Relaxed crystal structures

CrVF4 (P21/c), relaxed in r2SCAN+U:
{"group": "P2_1/c", "cell": {"a": 5.684, "b": 4.757, "c": 5.912, "beta": 108.67}, "sites": [["V", "2a", 0, 0, 0], ["Cr", "2d", 0.5, 0, 0.5], ["F", "4e", 0.8432, 0.3118, 0.1613], ["F", "4e", 0.3395, 0.3028, 0.6199]]}

MnVF4 (P21/c), relaxed in r2SCAN+U:
{"group": "P2_1/c", "cell": {"a": 5.855, "b": 4.844, "c": 5.845, "beta": 111.49}, "sites": [["V", "2a", 0, 0, 0], ["Mn", "2d", 0.5, 0, 0.5], ["F", "4e", 0.8499, 0.3016, 0.1579], ["F", "4e", 0.3451, 0.3112, 0.6475]]}

FeVF4 (P21/c), relaxed in r2SCAN+U:
{"group": "P2_1/c", "cell": {"a": 5.778, "b": 4.76, "c": 5.789, "beta": 110.88}, "sites": [["V", "2a", 0, 0, 0], ["Fe", "2d", 0.5, 0, 0.5], ["F", "4e", 0.847, 0.305, 0.157], ["F", "4e", 0.3479, 0.2997, 0.6456]]}

AgVF4 (P21/c), relaxed in r2SCAN+U:
{"group": "P2_1/c", "cell": {"a": 6.173, "b": 4.984, "c": 5.48, "beta": 104.14}, "sites": [["V", "2a", 0, 0, 0], ["Ag", "2d", 0.5, 0, 0.5], ["F", "4e", 0.9144, 0.3114, 0.1661], ["F", "4e", 0.2999, 0.1188, 0.0708]]}

MnVF5 (C2/c), relaxed in r2SCAN+U:
{"group": "C2/c", "cell": {"a": 8.726, "b": 6.283, "c": 7.536, "beta": 115.97}, "sites": [["V", "4a", 0, 0, 0], ["Mn", "4e", 0, 0.5386, 0.25], ["F", "4e", 0, 0.8926, 0.25], ["F", "8f", 0.02, 0.7005, 0.9614], ["F", "8f", 0.2404, 0.0322, 0.1298]]}
